Relaxed structures from a DFT study of Al at the coincidence interface of Ir(111) with Ti-terminated TiN(111)

They can include metastable forms and reference structures, such as a clean host or a free molecule. Learned potentials proposed many of the starting structures, and made any amorphous part.

A periodic cell (AlIr95N39Ti52), relaxed in r2SCAN with the first 42 atoms held:
187
Lattice="10.8748 0 0 -5.4374 9.4178 0 5.4374 -3.1393 22.7769" pbc="T T T"
N 8.325 -2.415 18.509
N 11.258 -1.698 18.538
N 14.237 -1.001 18.509
N 6.295 -0.256 18.518
N 9.211 0.513 18.538
N 12.149 1.181 18.538
N 10.056 3.412 18.509
N 2.066 4.091 18.518
N 7.945 5.579 18.518
N -0.002 6.277 18.484
N 4.222 1.892 18.575
N 7.121 2.71 18.575
N 4.963 4.812 18.575
Ti 12.946 -2.128 19.702
Ti 5.066 -1.48 19.694
Ti 7.995 -0.733 19.702
Ti 10.873 -0.001 19.678
Ti 2.955 0.66 19.691
Ti 5.984 1.402 19.691
Ti 8.822 2.229 19.691
Ti 11.678 2.857 19.702
Ti 3.658 3.531 19.691
Ti 6.664 4.481 19.691
Ti 9.62 5.127 19.694
Ti 1.621 5.767 19.694
Ti 4.53 6.526 19.691
Ir 9.544 -0.803 21.832
Ir 12.232 -0.751 21.832
Ir 10.843 1.551 21.832
Ir -0.002 6.277 21.841
Ir 4.015 -0.765 21.875
Ir 6.721 -0.771 21.879
Ir 8.104 1.493 21.891
Ir 2.676 1.65 21.891
Ir 9.526 3.86 21.875
Ir 1.407 3.979 21.879
Ir 8.178 6.206 21.879
Ir 2.766 6.319 21.875
Ir 5.526 6.272 21.891
Ir 5.365 1.597 22.014
Ir 6.806 3.848 22.014
Ir 4.136 3.97 22.014
Ir -0.026 1.557 1.378
Ir 2.702 1.568 1.366
Ir 5.458 1.569 1.367
Ir 8.16 1.555 1.368
Ir -1.406 3.921 1.405
Ir 1.317 3.895 1.402
Ir 4.063 3.899 1.365
Ir 6.779 3.941 1.366
Ir 2.737 6.24 1.403
Ir -2.72 6.32 1.406
Ir -0.002 6.278 1.441
Ir 5.436 6.288 1.375
Ir 1.397 8.612 1.4
Ir 4.093 8.62 1.38
Ir -4.082 8.662 1.384
Ir -1.339 8.669 1.405
Ir 1.352 0.785 3.583
Ir 4.076 0.802 3.6
Ir 6.797 0.781 3.596
Ir 9.508 0.778 3.594
Ir -0.02 3.134 3.603
Ir 2.708 3.137 3.596
Ir 5.431 3.138 3.595
Ir 8.138 3.133 3.601
Ir -1.384 5.501 3.598
Ir 1.358 5.477 3.609
Ir 4.095 5.484 3.585
Ir 6.792 5.496 3.596
Ir 2.73 7.832 3.6
Ir 5.441 7.848 3.594
Ir -2.721 7.87 3.6
Ir 0.005 7.853 3.611
Ir 2.712 0.006 5.814
Ir 5.45 0.006 5.813
Ir 8.171 0.002 5.816
Ir 10.876 0.005 5.818
Ir 4.073 2.349 5.823
Ir 1.352 2.352 5.828
Ir 6.797 2.362 5.824
Ir 9.514 2.358 5.82
Ir -0.009 4.698 5.81
Ir 2.711 4.69 5.812
Ir 5.422 4.711 5.814
Ir 8.139 4.722 5.81
Ir -1.369 7.066 5.799
Ir 1.365 7.053 5.803
Ir 4.075 7.053 5.811
Ir 6.78 7.075 5.817
Ir 4.111 -0.765 8.012
Ir 6.833 -0.795 8.009
Ir 9.522 -0.813 8.045
Ir 12.239 -0.755 8.043
Ir 2.741 1.556 8.042
Ir 5.449 1.577 8.034
Ir 8.147 1.581 8.045
Ir 10.843 1.567 8.045
Al 1.334 3.862 8.015
Ir 4.08 3.896 8.028
Ir 6.766 3.936 8.033
Ir 9.457 3.939 8.012
Ir 2.714 6.23 8.001
Ir -0.02 6.286 7.961
Ir 5.418 6.259 8.039
Ir 8.132 6.311 8.005
Ir 1.281 5.382 10.146
Ir -1.376 5.549 10.178
Ir 0.065 7.806 10.182
Ir 4.15 0.755 10.316
Ir 6.844 0.754 10.297
Ir -0.127 3.124 10.323
Ir 2.659 3.097 10.314
Ir 8.11 3.194 10.307
Ir 3.998 5.426 10.301
Ir 6.769 5.548 10.305
Ir 2.741 7.754 10.297
Ir -2.676 7.915 10.287
Ir 5.455 7.864 10.342
Ir 9.494 0.731 10.358
Ir 1.319 0.806 10.358
Ir 5.423 3.131 10.355
Ti 4.893 -1.408 12.498
Ti 7.92 -0.664 12.493
Ti 10.873 -0.003 12.507
Ti 2.879 0.726 12.486
Ti 5.806 1.474 12.493
Ti 8.805 2.128 12.484
Ti 0.908 2.898 12.494
Ti 3.814 3.64 12.488
Ti 6.69 4.284 12.494
Ti 9.645 4.943 12.505
Ti 1.783 5.888 12.467
Ti 4.636 6.551 12.476
Ti 7.488 7.183 12.492
N 9.598 -1.188 13.643
N 12.535 -0.518 13.646
N 10.49 1.696 13.646
N 0.473 4.606 13.609
N -1.686 6.706 13.612
N 1.216 7.52 13.607
N 4.577 0.253 13.67
N 7.511 0.997 13.673
N 2.547 2.409 13.673
N 5.436 3.137 13.702
N 8.366 3.836 13.668
N 3.363 5.324 13.659
N 6.254 6.001 13.675
Ti 6.264 -0.232 14.844
Ti 2.102 4.111 14.84
Ti 7.943 5.538 14.846
Ti 0.004 6.276 14.807
Ti 2.926 7.018 14.848
Ti 11.277 -1.7 14.866
Ti 3.331 -0.982 14.854
Ti 9.201 0.496 14.871
Ti 12.141 1.194 14.87
Ti 4.188 1.925 14.863
Ti 7.114 2.664 14.86
Ti 10.055 3.371 14.855
Ti 5.008 4.828 14.858
N 12.956 -2.187 16.087
N 5.015 -1.455 16.074
N 7.939 -0.714 16.085
N 10.874 -0.003 16.092
N 2.933 0.709 16.099
N 5.858 1.451 16.111
N 8.792 2.184 16.098
N 11.726 2.896 16.086
N 3.765 3.617 16.111
N 6.685 4.346 16.111
N 9.624 5.069 16.074
N 1.67 5.799 16.072
N 4.584 6.519 16.097
Ti 6.685 -1.927 17.323
Ti 9.606 -1.2 17.314
Ti 12.545 -0.501 17.317
Ti 4.609 0.23 17.341
Ti 7.542 0.976 17.332
Ti 10.47 1.696 17.316
Ti 2.509 2.396 17.332
Ti 8.366 3.875 17.342
Ti 0.425 4.587 17.324
Ti 3.332 5.305 17.338
Ti 6.257 6.042 17.33
Ti 9.198 6.75 17.326
Ti 5.436 3.138 17.376

A periodic cell (AlIr95N39Ti52), relaxed in r2SCAN with the first 42 atoms held:
187
Lattice="10.8748 0 0 -5.4374 9.4178 0 5.4374 -3.1393 22.7769" pbc="T T T"
N 8.325 -2.415 18.509
N 11.258 -1.698 18.538
N 14.237 -1.001 18.509
N 6.295 -0.256 18.518
N 9.211 0.513 18.538
N 12.149 1.181 18.538
N 10.056 3.412 18.509
N 2.066 4.091 18.518
N 7.945 5.579 18.518
N -0.002 6.277 18.484
N 4.222 1.892 18.575
N 7.121 2.71 18.575
N 4.963 4.812 18.575
Ti 12.946 -2.128 19.702
Ti 5.066 -1.48 19.694
Ti 7.995 -0.733 19.702
Ti 10.873 -0.001 19.678
Ti 2.955 0.66 19.691
Ti 5.984 1.402 19.691
Ti 8.822 2.229 19.691
Ti 11.678 2.857 19.702
Ti 3.658 3.531 19.691
Ti 6.664 4.481 19.691
Ti 9.62 5.127 19.694
Ti 1.621 5.767 19.694
Ti 4.53 6.526 19.691
Ir 9.544 -0.803 21.832
Ir 12.232 -0.751 21.832
Ir 10.843 1.551 21.832
Ir -0.002 6.277 21.841
Ir 4.015 -0.765 21.875
Ir 6.721 -0.771 21.879
Ir 8.104 1.493 21.891
Ir 2.676 1.65 21.891
Ir 9.526 3.86 21.875
Ir 1.407 3.979 21.879
Ir 8.178 6.206 21.879
Ir 2.766 6.319 21.875
Ir 5.526 6.272 21.891
Ir 5.365 1.597 22.014
Ir 6.806 3.848 22.014
Ir 4.136 3.97 22.014
Ir -0.026 1.565 1.385
Ir 2.702 1.572 1.367
Ir 5.457 1.572 1.367
Ir 8.157 1.559 1.367
Ir -1.409 3.926 1.404
Ir 1.318 3.9 1.398
Ir 4.064 3.903 1.367
Ir 6.779 3.945 1.367
Ir 2.738 6.241 1.404
Ir -2.727 6.325 1.399
Ir -0.004 6.28 1.445
Ir 5.441 6.29 1.369
Ir 1.395 8.615 1.399
Ir 4.089 8.619 1.385
Ir -4.077 8.656 1.384
Ir -1.341 8.673 1.403
Ir 1.349 0.797 3.591
Ir 4.077 0.801 3.6
Ir 6.795 0.784 3.598
Ir 9.505 0.779 3.592
Ir -0.025 3.126 3.59
Ir 2.709 3.142 3.598
Ir 5.433 3.142 3.593
Ir 8.137 3.138 3.602
Ir -1.373 5.502 3.613
Ir 1.354 5.486 3.611
Ir 4.083 5.486 3.601
Ir 6.793 5.5 3.597
Ir 2.739 7.841 3.589
Ir -2.729 7.878 3.589
Ir 0.002 7.856 3.611
Ir 5.441 7.85 3.592
Ir 2.715 0.001 5.813
Ir 5.449 0.008 5.813
Ir 8.165 0.004 5.81
Ir 10.869 0.005 5.82
Ir 1.346 2.347 5.812
Ir 4.075 2.35 5.825
Ir 6.797 2.366 5.823
Ir 9.512 2.364 5.813
Ir -0.012 4.709 5.814
Ir 2.709 4.695 5.813
Ir 5.423 4.715 5.824
Ir 8.138 4.728 5.814
Ir -1.367 7.076 5.815
Ir 1.359 7.064 5.813
Ir 4.068 7.068 5.812
Ir 6.784 7.08 5.812
Al -0.011 6.286 7.94
Ir 6.838 -0.758 7.999
Ir 9.519 -0.803 8.042
Ir 12.244 -0.76 8.043
Ir 4.101 -0.743 8.005
Ir 2.729 1.571 8.046
Ir 5.455 1.582 8.036
Ir 8.146 1.593 8.044
Ir 10.844 1.581 8.043
Ir 1.346 3.879 8.002
Ir 4.065 3.905 8.036
Ir 6.773 3.947 8.037
Ir 9.465 3.941 8.006
Ir 2.725 6.242 8.002
Ir 5.416 6.272 8.043
Ir 8.106 6.314 8.001
Ir 1.268 5.48 10.141
Ir 0.051 7.804 10.142
Ir -1.355 5.58 10.151
Ir 1.326 0.809 10.347
Ir 4.141 0.782 10.315
Ir 6.849 0.775 10.323
Ir 9.507 0.76 10.342
Ir 2.667 3.107 10.325
Ir 5.431 3.147 10.343
Ir -0.088 3.169 10.292
Ir 8.123 3.214 10.314
Ir 4.019 5.447 10.312
Ir 6.768 5.558 10.326
Ir 2.728 7.774 10.286
Ir -2.666 7.916 10.294
Ir 5.457 7.871 10.345
Ti 4.891 -1.406 12.476
Ti 7.923 -0.668 12.497
Ti 10.874 -0.008 12.505
Ti 2.878 0.727 12.487
Ti 5.804 1.474 12.496
Ti 8.797 2.122 12.484
Ti 0.9 2.879 12.497
Ti 3.814 3.641 12.497
Ti 6.69 4.284 12.498
Ti 9.64 4.926 12.476
Ti 1.786 5.867 12.473
Ti 4.637 6.548 12.486
Ti 7.488 7.186 12.496
N 9.598 -1.189 13.645
N 12.534 -0.519 13.647
N 10.485 1.69 13.646
N 0.468 4.596 13.6
N -1.685 6.706 13.6
N 1.219 7.511 13.596
N 4.577 0.247 13.667
N 7.508 0.993 13.678
N 2.545 2.408 13.678
N 5.437 3.134 13.707
N 8.364 3.834 13.668
N 3.369 5.318 13.668
N 6.256 6 13.68
Ti 6.262 -0.241 14.841
Ti 2.1 4.107 14.844
Ti 7.947 5.538 14.844
Ti 0 6.272 14.791
Ti 11.277 -1.701 14.87
Ti 3.332 -0.982 14.853
Ti 9.202 0.495 14.868
Ti 12.14 1.193 14.869
Ti 4.187 1.921 14.863
Ti 7.111 2.661 14.861
Ti 10.052 3.371 14.852
Ti 5.01 4.823 14.862
Ti 2.924 7.015 14.85
N 12.957 -2.189 16.086
N 5.015 -1.459 16.07
N 7.938 -0.716 16.085
N 10.873 -0.004 16.093
N 2.933 0.706 16.099
N 5.858 1.448 16.111
N 8.791 2.182 16.099
N 11.724 2.894 16.086
N 3.764 3.614 16.112
N 6.687 4.344 16.112
N 9.625 5.068 16.071
N 1.668 5.797 16.07
N 4.583 6.517 16.099
Ti 6.684 -1.929 17.323
Ti 9.605 -1.201 17.316
Ti 12.545 -0.502 17.317
Ti 4.609 0.23 17.341
Ti 7.541 0.975 17.331
Ti 10.469 1.694 17.315
Ti 2.509 2.394 17.331
Ti 8.365 3.874 17.341
Ti 0.425 4.588 17.324
Ti 3.333 5.305 17.34
Ti 6.257 6.041 17.331
Ti 9.199 6.748 17.325
Ti 5.436 3.137 17.379

A periodic cell (AlIr95N39Ti52), relaxed in r2SCAN with the first 42 atoms held:
187
Lattice="10.8748 0 0 -5.4374 9.4178 0 5.4374 -3.1393 22.7769" pbc="T T T"
N 8.325 -2.415 18.509
N 11.258 -1.698 18.538
N 14.237 -1.001 18.509
N 6.295 -0.256 18.518
N 9.211 0.513 18.538
N 12.149 1.181 18.538
N 10.056 3.412 18.509
N 2.066 4.091 18.518
N 7.945 5.579 18.518
N -0.002 6.277 18.484
N 4.222 1.892 18.575
N 7.121 2.71 18.575
N 4.963 4.812 18.575
Ti 12.946 -2.128 19.702
Ti 5.066 -1.48 19.694
Ti 7.995 -0.733 19.702
Ti 10.873 -0.001 19.678
Ti 2.955 0.66 19.691
Ti 5.984 1.402 19.691
Ti 8.822 2.229 19.691
Ti 11.678 2.857 19.702
Ti 3.658 3.531 19.691
Ti 6.664 4.481 19.691
Ti 9.62 5.127 19.694
Ti 1.621 5.767 19.694
Ti 4.53 6.526 19.691
Ir 9.544 -0.803 21.832
Ir 12.232 -0.751 21.832
Ir 10.843 1.551 21.832
Ir -0.002 6.277 21.841
Ir 4.015 -0.765 21.875
Ir 6.721 -0.771 21.879
Ir 8.104 1.493 21.891
Ir 2.676 1.65 21.891
Ir 9.526 3.86 21.875
Ir 1.407 3.979 21.879
Ir 8.178 6.206 21.879
Ir 2.766 6.319 21.875
Ir 5.526 6.272 21.891
Ir 5.365 1.597 22.014
Ir 6.806 3.848 22.014
Ir 4.136 3.97 22.014
Ir -0.028 1.563 1.377
Ir 2.698 1.573 1.366
Ir 5.457 1.574 1.364
Ir 8.158 1.56 1.365
Ir -1.409 3.927 1.403
Ir 1.316 3.901 1.399
Ir 4.062 3.905 1.366
Ir 6.778 3.948 1.365
Ir 2.736 6.245 1.405
Ir -2.728 6.328 1.405
Ir -0.005 6.282 1.441
Ir 5.44 6.295 1.368
Ir 1.395 8.616 1.398
Ir 4.093 8.624 1.378
Ir -4.083 8.661 1.379
Ir -1.344 8.673 1.403
Ir 1.346 0.801 3.586
Ir 4.076 0.808 3.592
Ir 6.795 0.79 3.594
Ir 9.503 0.783 3.59
Ir -0.026 3.137 3.596
Ir 2.709 3.143 3.598
Ir 5.431 3.144 3.588
Ir 8.133 3.139 3.595
Ir -1.377 5.503 3.608
Ir 1.358 5.488 3.605
Ir 4.08 5.489 3.594
Ir 6.785 5.502 3.596
Ir 2.728 7.843 3.598
Ir -2.725 7.878 3.601
Ir 0.004 7.864 3.607
Ir 5.435 7.856 3.588
Ir 2.711 0.004 5.793
Ir 5.448 0.019 5.811
Ir 8.165 0.014 5.812
Ir 10.867 0.011 5.819
Ir 1.348 2.351 5.813
Ir 4.074 2.357 5.818
Ir 6.792 2.372 5.816
Ir 9.505 2.366 5.814
Ir -0.028 4.718 5.784
Ir 2.707 4.695 5.812
Ir 5.43 4.723 5.801
Ir 8.131 4.732 5.806
Ir -1.375 7.087 5.798
Ir 1.361 7.068 5.802
Ir 4.069 7.067 5.817
Ir 6.775 7.083 5.808
Ir 6.831 -0.774 8.006
Ir 4.101 -0.742 8.007
Ir 12.238 -0.75 8.034
Ir 2.723 1.572 8.022
Ir 5.451 1.592 8.029
Ir 8.143 1.594 8.043
Ir 10.843 1.586 8.047
Ir 1.315 3.908 8.009
Ir 4.085 3.916 8.022
Ir 6.768 3.952 8.025
Ir 9.466 3.961 8.005
Ir 2.706 6.234 8.018
Ir -0.02 6.293 7.964
Ir 5.415 6.273 8.036
Ir 8.118 6.328 8.006
Ir 9.522 -0.797 8.051
Al 2.648 3.111 10.085
Ir 1.266 5.47 10.19
Ir -1.39 5.584 10.175
Ir 0.048 7.847 10.176
Ir 4.149 0.803 10.323
Ir 6.852 0.783 10.312
Ir 5.454 3.145 10.347
Ir -0.133 3.154 10.297
Ir 8.118 3.23 10.315
Ir 3.985 5.42 10.324
Ir 6.754 5.565 10.31
Ir 2.742 7.768 10.293
Ir -2.684 7.962 10.293
Ir 1.325 0.833 10.367
Ir 9.512 0.762 10.359
Ir 5.461 7.889 10.359
Ti 4.904 -1.429 12.507
Ti 7.92 -0.67 12.496
Ti 10.866 -0.011 12.521
Ti 2.869 0.695 12.49
Ti 5.806 1.467 12.498
Ti 8.79 2.119 12.486
Ti 0.882 2.874 12.499
Ti 3.841 3.651 12.521
Ti 6.702 4.286 12.498
Ti 9.655 4.931 12.495
Ti 1.795 5.862 12.506
Ti 4.644 6.549 12.489
Ti 7.498 7.173 12.489
N 2.556 2.404 13.648
N 0.475 4.593 13.619
N -1.681 6.696 13.617
N 1.223 7.51 13.616
N 9.597 -1.192 13.651
N 12.533 -0.532 13.653
N 4.579 0.238 13.67
N 7.508 0.991 13.682
N 10.484 1.696 13.651
N 5.436 3.136 13.701
N 8.37 3.832 13.67
N 3.383 5.317 13.679
N 6.261 5.998 13.681
Ti 6.268 -0.239 14.848
Ti 2.107 4.094 14.842
Ti 7.949 5.536 14.847
Ti 0.005 6.268 14.815
Ti 11.281 -1.702 14.873
Ti 3.332 -0.989 14.86
Ti 9.2 0.495 14.873
Ti 12.152 1.201 14.855
Ti 4.182 1.916 14.857
Ti 7.11 2.662 14.863
Ti 10.051 3.367 14.859
Ti 5.017 4.822 14.871
Ti 2.932 7.011 14.855
N 12.958 -2.191 16.089
N 5.016 -1.46 16.076
N 7.941 -0.717 16.088
N 10.875 -0.002 16.091
N 2.933 0.705 16.098
N 5.856 1.449 16.112
N 8.789 2.181 16.1
N 11.728 2.891 16.087
N 3.766 3.61 16.111
N 6.689 4.342 16.115
N 9.625 5.065 16.077
N 1.673 5.792 16.076
N 4.588 6.517 16.102
Ti 6.685 -1.929 17.327
Ti 9.604 -1.202 17.321
Ti 12.545 -0.503 17.318
Ti 4.611 0.227 17.342
Ti 7.543 0.975 17.332
Ti 10.472 1.691 17.315
Ti 2.51 2.392 17.332
Ti 8.366 3.874 17.342
Ti 0.427 4.585 17.326
Ti 3.332 5.305 17.343
Ti 6.258 6.041 17.332
Ti 9.198 6.747 17.328
Ti 5.436 3.134 17.379

A periodic cell (Ir96N39Ti52), relaxed in r2SCAN with the first 42 atoms held:
187
Lattice="10.8748 0 0 -5.4374 9.4178 0 5.4374 -3.1393 22.7769" pbc="T T T"
N 8.325 -2.415 18.509
N 11.258 -1.698 18.538
N 14.237 -1.001 18.509
N 6.295 -0.256 18.518
N 9.211 0.513 18.538
N 12.149 1.181 18.538
N 10.056 3.412 18.509
N 2.066 4.091 18.518
N 7.945 5.579 18.518
N -0.002 6.277 18.484
N 4.222 1.892 18.575
N 7.121 2.71 18.575
N 4.963 4.812 18.575
Ti 12.946 -2.128 19.702
Ti 5.066 -1.48 19.694
Ti 7.995 -0.733 19.702
Ti 10.873 -0.001 19.678
Ti 2.955 0.66 19.691
Ti 5.984 1.402 19.691
Ti 8.822 2.229 19.691
Ti 11.678 2.857 19.702
Ti 3.658 3.531 19.691
Ti 6.664 4.481 19.691
Ti 9.62 5.127 19.694
Ti 1.621 5.767 19.694
Ti 4.53 6.526 19.691
Ir 9.544 -0.803 21.832
Ir 12.232 -0.751 21.832
Ir 10.843 1.551 21.832
Ir -0.002 6.277 21.841
Ir 4.015 -0.765 21.875
Ir 6.721 -0.771 21.879
Ir 8.104 1.493 21.891
Ir 2.676 1.65 21.891
Ir 9.526 3.86 21.875
Ir 1.407 3.979 21.879
Ir 8.178 6.206 21.879
Ir 2.766 6.319 21.875
Ir 5.526 6.272 21.891
Ir 5.365 1.597 22.014
Ir 6.806 3.848 22.014
Ir 4.136 3.97 22.014
Ir -0.026 1.56 1.38
Ir 2.7 1.57 1.367
Ir 5.458 1.571 1.367
Ir 8.16 1.558 1.368
Ir -1.407 3.925 1.405
Ir 1.318 3.898 1.399
Ir 4.064 3.903 1.367
Ir 6.779 3.945 1.367
Ir 2.737 6.242 1.406
Ir -2.727 6.326 1.401
Ir -0.003 6.28 1.442
Ir 5.441 6.292 1.369
Ir 1.397 8.614 1.4
Ir 4.094 8.621 1.38
Ir -4.081 8.659 1.379
Ir -1.342 8.671 1.405
Ir 1.35 0.795 3.59
Ir 4.077 0.803 3.598
Ir 6.796 0.786 3.596
Ir 9.507 0.779 3.591
Ir -0.024 3.134 3.599
Ir 2.711 3.139 3.595
Ir 5.433 3.141 3.593
Ir 8.136 3.137 3.598
Ir -1.376 5.499 3.61
Ir 1.359 5.483 3.609
Ir 4.085 5.484 3.598
Ir 6.791 5.499 3.595
Ir 2.731 7.838 3.598
Ir -2.722 7.872 3.599
Ir 0.004 7.859 3.608
Ir 5.441 7.85 3.591
Ir 2.716 0.007 5.814
Ir 5.451 0.012 5.81
Ir 8.167 0.008 5.811
Ir 10.87 0.004 5.817
Ir 1.351 2.343 5.812
Ir 4.078 2.35 5.82
Ir 6.796 2.365 5.819
Ir 9.506 2.359 5.814
Ir -0.014 4.704 5.801
Ir 2.712 4.691 5.81
Ir 5.425 4.712 5.819
Ir 8.134 4.725 5.811
Ir -1.369 7.08 5.8
Ir 1.365 7.064 5.8
Ir 4.074 7.064 5.814
Ir 6.78 7.079 5.812
Ir 4.109 -0.752 8.01
Ir 6.834 -0.78 8.003
Ir 9.524 -0.8 8.042
Ir 12.239 -0.758 8.043
Ir 2.727 1.576 8.044
Ir 5.454 1.585 8.031
Ir 8.144 1.587 8.042
Ir 10.845 1.573 8.043
Ir 1.332 3.893 8.005
Ir 4.072 3.904 8.031
Ir 6.771 3.941 8.03
Ir 9.469 3.949 8.01
Ir 2.716 6.238 8.007
Ir -0.009 6.284 7.967
Ir 5.423 6.271 8.04
Ir 8.127 6.32 8.004
Ir 1.29 5.458 10.171
Ir -1.38 5.574 10.174
Ir 0.06 7.83 10.17
Ir 4.143 0.778 10.308
Ir 6.852 0.769 10.311
Ir 2.662 3.108 10.313
Ir 5.432 3.146 10.349
Ir -0.095 3.152 10.295
Ir 8.126 3.216 10.307
Ir 4.019 5.446 10.305
Ir 6.775 5.562 10.313
Ir 2.747 7.775 10.289
Ir -2.676 7.93 10.297
Ir 1.323 0.809 10.357
Ir 9.51 0.757 10.353
Ir 5.46 7.873 10.354
Ti 4.891 -1.416 12.496
Ti 7.92 -0.668 12.496
Ti 10.874 -0.008 12.509
Ti 2.877 0.725 12.486
Ti 5.804 1.473 12.493
Ti 8.799 2.122 12.483
Ti 0.902 2.881 12.496
Ti 3.814 3.641 12.493
Ti 6.692 4.283 12.493
Ti 9.648 4.93 12.494
Ti 1.779 5.872 12.495
Ti 4.636 6.55 12.484
Ti 7.49 7.181 12.495
N 9.597 -1.19 13.647
N 12.535 -0.521 13.648
N 10.486 1.691 13.647
N 0.473 4.597 13.612
N -1.686 6.7 13.613
N 1.215 7.516 13.608
N 4.577 0.247 13.666
N 7.508 0.994 13.676
N 2.546 2.408 13.676
N 5.437 3.134 13.701
N 8.366 3.832 13.667
N 3.37 5.319 13.669
N 6.255 5.999 13.677
Ti 6.263 -0.238 14.843
Ti 2.103 4.104 14.846
Ti 7.944 5.536 14.845
Ti 0 6.272 14.809
Ti 11.277 -1.702 14.87
Ti 3.33 -0.983 14.855
Ti 9.202 0.495 14.868
Ti 12.142 1.193 14.869
Ti 4.188 1.921 14.862
Ti 7.112 2.661 14.86
Ti 10.053 3.369 14.855
Ti 5.01 4.823 14.861
Ti 2.926 7.016 14.853
N 12.956 -2.189 16.087
N 5.015 -1.457 16.074
N 7.939 -0.715 16.086
N 10.873 -0.004 16.093
N 2.933 0.707 16.099
N 5.858 1.449 16.111
N 8.79 2.182 16.099
N 11.725 2.893 16.087
N 3.766 3.613 16.112
N 6.686 4.343 16.112
N 9.624 5.067 16.074
N 1.67 5.796 16.074
N 4.584 6.517 16.099
Ti 6.684 -1.929 17.324
Ti 9.605 -1.201 17.317
Ti 12.545 -0.502 17.317
Ti 4.609 0.229 17.341
Ti 7.542 0.975 17.331
Ti 10.47 1.694 17.316
Ti 2.509 2.394 17.331
Ti 8.366 3.875 17.341
Ti 0.425 4.587 17.325
Ti 3.333 5.305 17.341
Ti 6.257 6.041 17.331
Ti 9.198 6.749 17.326
Ti 5.436 3.137 17.378
